Relaxed structures: I41/amd Mo2N(001) on P-4m2 CdZnTe2(001) [zincblende (100)]

2 cells of Mo2N(001) on 2 of CdZnTe2(001), with [1-10] along [110]; the film is strained by +4.1% and +4.1% in the plane and −3.7% along its normal. The learned potential PET-MAD placed the film on the substrate, for up to three pairs of terminations. DFT then relaxed up to 6 Å on each side of the interface, with the rest of the substrate held and the rest of the film rigid, and the same atoms of each slab alone.

The interface (8 Cd, 24 Mo, 12 N, 16 Te and 8 Zn atoms), relaxed in r2SCAN+rVV10:
68
Lattice="4.4305 4.4305 0 -4.4305 4.4305 0 0 0 48" pbc="T T F"
Zn 2.218 2.222 6.504
Te -2.206 4.206 6.505
Te 2.222 4.668 6.508
Cd -4.42 4.427 8.287
Cd 0.008 4.429 8.29
Te 0.008 2.212 10.03
Te -0.007 6.645 10.032
Zn -2.215 2.215 11.481
Zn 2.215 2.215 11.481
Te -2.215 4.431 12.944
Te 2.215 4.431 12.944
Cd 0 0 14.671
Cd 0 4.431 14.671
Te 0 2.215 16.399
Te 0 6.646 16.399
Zn -2.215 2.215 17.861
Zn 2.215 2.215 17.861
Te -2.215 4.431 19.324
Te 2.215 4.431 19.324
Cd 0 0 21.052
Cd 0 4.431 21.052
Te 0 2.215 22.779
Te 0 6.646 22.779
Zn -2.215 2.215 24.242
Zn 2.215 2.215 24.242
Te -2.189 4.424 25.702
Te 2.218 4.438 25.705
Cd -4.406 4.418 27.407
Cd 0.019 4.43 27.454
Te 0.192 2.19 29.11
Te -0.258 6.664 29.107
Zn 2.19 6.594 30.282
N -0.056 4.429 31.67
N 0.005 0.006 31.767
Mo 1.989 4.346 31.844
Mo -2.103 4.401 31.839
Mo -0.012 2.118 31.938
Mo 0.001 6.775 31.928
Mo 2.189 6.62 33.534
Mo -2.219 6.634 33.571
Mo -0.007 0.054 33.811
N -2.129 4.512 33.793
Mo -0.015 4.511 33.759
N 2.322 4.512 33.782
Mo 0.006 2.288 35.447
Mo 0.009 6.678 35.454
N -2.199 2.259 35.609
N 2.227 2.265 35.638
Mo -2.257 4.393 35.809
Mo 2.198 4.413 35.809
Mo -0.011 0.028 37.333
Mo -0.011 4.459 37.333
N -0.104 2.22 37.516
N -0.104 6.651 37.516
Mo 2.16 2.227 37.681
Mo 2.16 6.657 37.681
N -0.102 4.39 39.349
N 4.329 4.39 39.349
Mo -2.265 4.393 39.398
Mo 2.166 4.393 39.398
Mo -0.007 2.256 39.58
Mo -0.007 6.686 39.58
Mo 2.171 2.208 41.153
Mo 2.171 6.639 41.153
Mo 0.034 0.158 41.28
Mo 0.034 4.588 41.28
N -2.222 4.391 41.503
N 2.208 4.391 41.503

The strained slab of I41/amd Mo2N(001) alone (24 Mo and 12 N atoms), relaxed in r2SCAN+rVV10:
36
Lattice="4.4305 4.4305 0 -4.4305 4.4305 0 0 0 23.04" pbc="T T F"
N -0.144 4.431 6.559
N 4.389 4.431 6.62
Mo -2.169 4.41 6.8
Mo 1.866 4.414 6.821
Mo -0.047 2.046 6.989
Mo -0.044 6.816 6.98
Mo 2.182 2.22 8.504
Mo 2.157 6.626 8.502
Mo -0.097 4.47 8.708
N 2.284 4.46 8.75
Mo 4.346 4.456 8.746
N -2.178 4.469 8.75
Mo -0.05 2.302 10.41
Mo -0.049 6.598 10.415
N 2.16 2.228 10.588
N 2.162 6.659 10.586
Mo -2.339 4.411 10.778
Mo 2.102 4.416 10.781
Mo -0.082 4.45 12.294
Mo 4.348 4.45 12.294
N -0.176 2.211 12.477
N -0.176 6.642 12.477
Mo 2.088 2.218 12.642
Mo 2.088 6.648 12.642
N -0.173 4.381 14.311
N 4.257 4.381 14.311
Mo -2.336 4.384 14.359
Mo 2.094 4.384 14.359
Mo -0.079 2.247 14.542
Mo -0.079 6.677 14.542
Mo 2.099 2.199 16.114
Mo 2.099 6.63 16.114
Mo -0.038 0.148 16.241
Mo -0.038 4.579 16.241
N -2.294 4.382 16.464
N 2.137 4.382 16.464
